Relaxed structures: Fm-3m Li2Te(110) on I-42d AgGaTe2(101)

3 cells of Li2Te(110) on 2 of AgGaTe2(101), with [001] along [010]; the film is strained by −1.0% and −2.5% in the plane and +1.1% along its normal. The learned potential PET-MAD placed the film on the substrate, for up to three pairs of terminations. DFT then relaxed up to 6 Å on each side of the interface, with the rest of the substrate held and the rest of the film rigid, and the same atoms of each slab alone.

The interface (16 Ag, 16 Ga, 48 Li and 56 Te atoms), relaxed in r2SCAN+rVV10:
136
Lattice="6.3196 0 0 0 13.6224 0 0 0 53.76" pbc="T T F"
Te 1.66 1.263 7.143
Te 4.82 8.074 7.143
Te 1.593 5.488 8.083
Te 4.753 12.3 8.083
Ga 2.767 3.211 8.353
Ga 5.927 10.022 8.353
Ga 6.292 0.601 9.011
Ga 3.132 7.412 9.011
Te 4.864 2.736 9.774
Te 1.704 9.548 9.774
Ag 0.142 4.957 10.391
Ag 3.301 11.768 10.391
Te 1.432 0.058 11.15
Te 4.592 6.869 11.15
Ag 3.129 2.126 11.854
Ag 6.289 8.937 11.854
Te 1.58 4.276 12.669
Te 4.74 11.087 12.669
Ga 3.16 6.293 13.27
Ga 0 13.104 13.27
Te 4.852 1.551 13.969
Te 1.692 8.362 13.969
Ga 0 3.62 14.669
Ga 3.16 10.432 14.669
Te 4.74 5.638 15.27
Te 1.58 12.449 15.27
Ag 3.16 0.948 16.069
Ag 0 7.759 16.069
Te 1.468 3.017 16.769
Te 4.628 9.828 16.769
Ag 3.16 5.086 17.468
Ag 0 11.897 17.468
Te 4.74 0.396 18.267
Te 1.58 7.207 18.267
Ga 0 2.414 18.868
Ga 3.16 9.225 18.868
Te 4.852 4.483 19.568
Te 1.692 11.294 19.568
Ga 0 6.552 20.268
Ga 3.16 13.363 20.268
Te 1.58 1.758 20.868
Te 4.74 8.569 20.868
Ag 3.16 3.88 21.667
Ag 0 10.691 21.667
Te 1.468 5.949 22.367
Te 4.628 12.76 22.367
Ag 0 1.207 23.067
Ag 3.16 8.018 23.067
Te 4.841 3.387 23.826
Te 1.536 10.13 23.869
Ga 3.096 12.179 24.407
Ga 0.061 5.385 24.55
Te 1.861 0.744 25.098
Te 4.707 7.351 25.236
Ga 6.16 9.478 25.767
Ga 3.409 2.774 25.913
Te 4.624 11.501 26.403
Te 1.826 4.855 26.494
Ag 6.143 0.136 26.701
Ag 3.048 7.352 27.558
Te 4.77 2.029 28.021
Ag 2.658 10.555 28.041
Te 0.629 8.756 28.095
Ag 0.855 3.153 28.412
Li 4.681 9.641 30.214
Li 4.103 0.783 30.406
Te 2.845 12.014 30.442
Li 1.124 0.553 30.471
Li 4.274 4.905 30.466
Te 3.105 7.344 30.482
Li 1.27 5.364 30.561
Li 1.527 9.655 30.614
Te 2.399 2.94 30.692
Te 5.83 0.597 32.713
Li 1.287 7.411 32.734
Te 6.009 9.689 32.721
Li 4.344 11.908 32.739
Li 1.221 11.983 32.728
Li 4.258 2.885 32.789
Te 5.898 5.162 32.755
Li 4.437 7.441 32.828
Li 1.014 2.87 32.941
Li 1.174 0.61 35.079
Li 4.347 0.609 35.08
Te 2.761 2.88 35.079
Li 4.347 5.15 35.08
Li 1.174 5.15 35.079
Te 2.761 7.42 35.079
Li 1.174 9.691 35.079
Li 4.347 9.691 35.08
Te 2.761 11.961 35.079
Te 5.921 0.609 37.396
Li 1.187 2.879 37.397
Li 4.334 2.88 37.396
Te 5.921 5.15 37.396
Li 1.187 7.42 37.397
Li 4.334 7.421 37.396
Te 5.921 9.691 37.396
Li 1.187 11.961 37.397
Li 4.334 11.962 37.396
Li 1.174 0.61 39.713
Li 4.347 0.609 39.714
Te 2.761 2.88 39.713
Li 4.347 5.15 39.714
Li 1.174 5.15 39.713
Te 2.761 7.42 39.713
Li 1.174 9.691 39.713
Li 4.347 9.691 39.714
Te 2.761 11.961 39.713
Te 5.921 0.609 42.03
Li 1.187 2.879 42.031
Li 4.334 2.88 42.03
Te 5.921 5.15 42.03
Li 1.187 7.42 42.031
Li 4.334 7.421 42.03
Te 5.921 9.691 42.03
Li 1.187 11.961 42.031
Li 4.334 11.962 42.03
Li 4.375 0.607 44.348
Te 2.759 2.878 44.347
Li 4.375 5.148 44.348
Te 2.759 7.419 44.347
Li 4.375 9.688 44.348
Te 2.759 11.96 44.347
Li 1.135 0.609 44.354
Li 1.135 5.15 44.354
Li 1.135 9.691 44.354
Li 1.018 2.878 46.476
Li 4.498 2.88 46.471
Li 1.018 7.419 46.476
Li 4.498 7.421 46.471
Li 1.018 11.96 46.476
Li 4.498 11.962 46.471
Te 5.917 0.607 46.668
Te 5.917 5.148 46.668
Te 5.917 9.689 46.668

The strained slab of Fm-3m Li2Te(110) alone (48 Li and 24 Te atoms), relaxed in r2SCAN+rVV10:
72
Lattice="6.3196 0 0 0 13.6224 0 0 0 30.24" pbc="T T F"
Te 2.762 2.883 7.008
Te 2.763 7.42 7.007
Te 2.761 11.963 7.007
Li 1.344 0.615 7.211
Li 4.182 0.612 7.208
Li 1.342 5.153 7.208
Li 4.182 5.152 7.207
Li 1.342 9.693 7.207
Li 4.179 9.692 7.21
Te 5.923 0.611 9.328
Li 1.222 2.88 9.327
Li 4.3 2.881 9.319
Te 5.924 5.152 9.329
Li 1.225 7.419 9.325
Li 4.306 7.425 9.321
Te 5.925 9.692 9.329
Li 1.226 11.962 9.322
Li 4.307 11.963 9.324
Li 1.179 0.613 11.644
Li 4.352 0.612 11.645
Te 2.766 2.883 11.644
Li 1.179 5.154 11.644
Li 4.352 5.153 11.645
Te 2.766 7.424 11.644
Li 1.179 9.694 11.644
Li 4.352 9.694 11.645
Te 2.766 11.965 11.644
Te 5.926 0.613 13.961
Li 1.192 2.883 13.962
Li 4.339 2.883 13.961
Te 5.926 5.153 13.961
Li 1.192 7.423 13.962
Li 4.339 7.424 13.961
Te 5.926 9.694 13.961
Li 1.192 11.964 13.962
Li 4.339 11.965 13.961
Li 1.179 0.613 16.278
Li 4.352 0.612 16.279
Te 2.766 2.883 16.278
Li 1.179 5.154 16.278
Li 4.352 5.153 16.279
Te 2.766 7.424 16.278
Li 1.179 9.694 16.278
Li 4.352 9.694 16.279
Te 2.766 11.965 16.278
Te 5.926 0.613 18.595
Li 1.192 2.883 18.596
Li 4.339 2.883 18.595
Te 5.926 5.153 18.595
Li 1.192 7.423 18.596
Li 4.339 7.424 18.595
Te 5.926 9.694 18.595
Li 1.192 11.964 18.596
Li 4.339 11.965 18.595
Li 1.14 0.613 20.919
Li 4.38 0.61 20.913
Te 2.764 2.882 20.912
Li 1.14 5.153 20.919
Li 4.38 5.151 20.913
Te 2.764 7.422 20.912
Li 1.14 9.694 20.919
Li 4.38 9.692 20.913
Te 2.764 11.963 20.912
Li 1.023 2.882 23.041
Li 4.503 2.883 23.036
Li 1.023 7.422 23.041
Li 4.503 7.424 23.036
Li 1.023 11.963 23.041
Li 4.503 11.965 23.036
Te 5.922 0.611 23.233
Te 5.922 5.152 23.233
Te 5.922 9.692 23.233

The interface (16 Ag, 16 Ga, 48 Li and 56 Te atoms), relaxed in r2SCAN+rVV10:
136
Lattice="6.3196 0 0 0 13.6224 0 0 0 53.76" pbc="T T F"
Te 4.111 4.024 7.016
Te 0.951 10.836 7.016
Ag 6.155 2.561 7.74
Ag 2.995 9.372 7.74
Ag 5.965 5.405 8.446
Ag 2.805 12.217 8.446
Te 1.735 1.196 8.928
Te 4.894 8.007 8.928
Ga 3.245 3.361 9.377
Ga 0.085 10.172 9.377
Te 1.73 5.393 10.192
Te 4.889 12.204 10.192
Ga 0.014 0.698 10.87
Ga 3.174 7.51 10.87
Te 4.747 2.707 11.458
Te 1.588 9.518 11.458
Ag 0 4.827 12.275
Ag 3.16 11.638 12.275
Te 1.468 0.085 12.975
Te 4.628 6.896 12.975
Ag 3.16 2.155 13.674
Ag 0 8.966 13.674
Te 1.58 4.276 14.473
Te 4.74 11.087 14.473
Ga 3.16 6.293 15.074
Ga 0 13.104 15.074
Te 4.852 1.551 15.774
Te 1.692 8.362 15.774
Ga 0 3.62 16.474
Ga 3.16 10.432 16.474
Te 4.74 5.638 17.074
Te 1.58 12.449 17.074
Ag 3.16 0.948 17.873
Ag 0 7.759 17.873
Te 1.468 3.017 18.573
Te 4.628 9.828 18.573
Ag 3.16 5.086 19.273
Ag 0 11.897 19.273
Te 4.74 0.396 20.072
Te 1.58 7.207 20.072
Ga 0 2.414 20.672
Ga 3.16 9.225 20.672
Te 4.852 4.483 21.372
Te 1.692 11.294 21.372
Ga 0 6.552 22.072
Ga 3.16 13.363 22.072
Te 1.58 1.758 22.673
Te 4.74 8.569 22.673
Ag 0.097 10.601 23.519
Ag 3.158 3.893 23.589
Te 4.576 12.617 24.108
Te 1.511 6.093 24.192
Ag 0.046 0.877 24.793
Ag 3.37 8.047 25.078
Te 5.192 3.348 25.423
Te 1.536 10.073 25.791
Ga 2.999 12.216 26.153
Ga 2.88 2.869 26.337
Ga 0.084 5.548 26.374
Te 1.686 0.675 26.965
Te 4.85 7.455 27.37
Ga 6.158 9.741 27.8
Te 2.037 4.688 27.895
Te 4.584 11.783 28.143
Te 0.777 9.86 30.324
Li 2.345 12.306 30.299
Li 5.271 7.656 30.448
Li 1.933 3.248 30.526
Te 0.605 0.88 30.645
Li 2.013 7.462 30.675
Li 5.541 12.255 30.718
Li 5.392 3.076 30.794
Te 0.325 5.442 30.838
Te 3.68 7.695 32.825
Li 5.316 9.906 32.811
Te 3.733 12.173 32.815
Li 2.1 0.838 32.879
Li 5.319 0.864 32.877
Te 3.643 3.116 32.869
Li 2.046 5.377 32.918
Li 2.181 9.951 32.928
Li 5.167 5.394 33.032
Te 0.529 0.85 35.197
Li 2.116 3.12 35.199
Li 5.262 3.12 35.197
Te 0.529 5.391 35.197
Li 2.116 7.661 35.199
Li 5.262 7.661 35.197
Te 0.529 9.931 35.197
Li 2.116 12.202 35.199
Li 5.262 12.202 35.197
Li 5.275 0.85 37.516
Li 2.103 0.85 37.514
Te 3.689 3.12 37.514
Li 2.103 5.391 37.514
Li 5.275 5.39 37.516
Te 3.689 7.661 37.514
Li 2.103 9.932 37.514
Li 5.275 9.931 37.516
Te 3.689 12.202 37.514
Te 0.529 0.85 39.831
Li 2.116 3.12 39.833
Li 5.262 3.12 39.832
Te 0.529 5.391 39.831
Li 2.116 7.661 39.833
Li 5.262 7.661 39.832
Te 0.529 9.931 39.831
Li 2.116 12.202 39.833
Li 5.262 12.202 39.832
Li 5.275 0.85 42.15
Li 2.103 0.85 42.149
Te 3.689 3.12 42.149
Li 2.103 5.391 42.149
Li 5.275 5.39 42.15
Te 3.689 7.661 42.149
Li 2.103 9.932 42.149
Li 5.275 9.931 42.15
Te 3.689 12.202 42.149
Te 0.527 0.848 44.465
Li 2.143 3.118 44.466
Li 5.223 3.12 44.472
Te 0.527 5.389 44.465
Li 2.143 7.658 44.466
Li 5.223 7.661 44.472
Te 0.527 9.93 44.465
Li 2.143 12.199 44.466
Li 5.223 12.202 44.472
Li 5.106 0.848 46.594
Li 2.267 0.85 46.59
Li 2.267 5.391 46.59
Li 5.106 5.389 46.594
Li 2.267 9.932 46.59
Li 5.106 9.93 46.594
Te 3.686 3.118 46.786
Te 3.686 7.659 46.786
Te 3.686 12.2 46.786
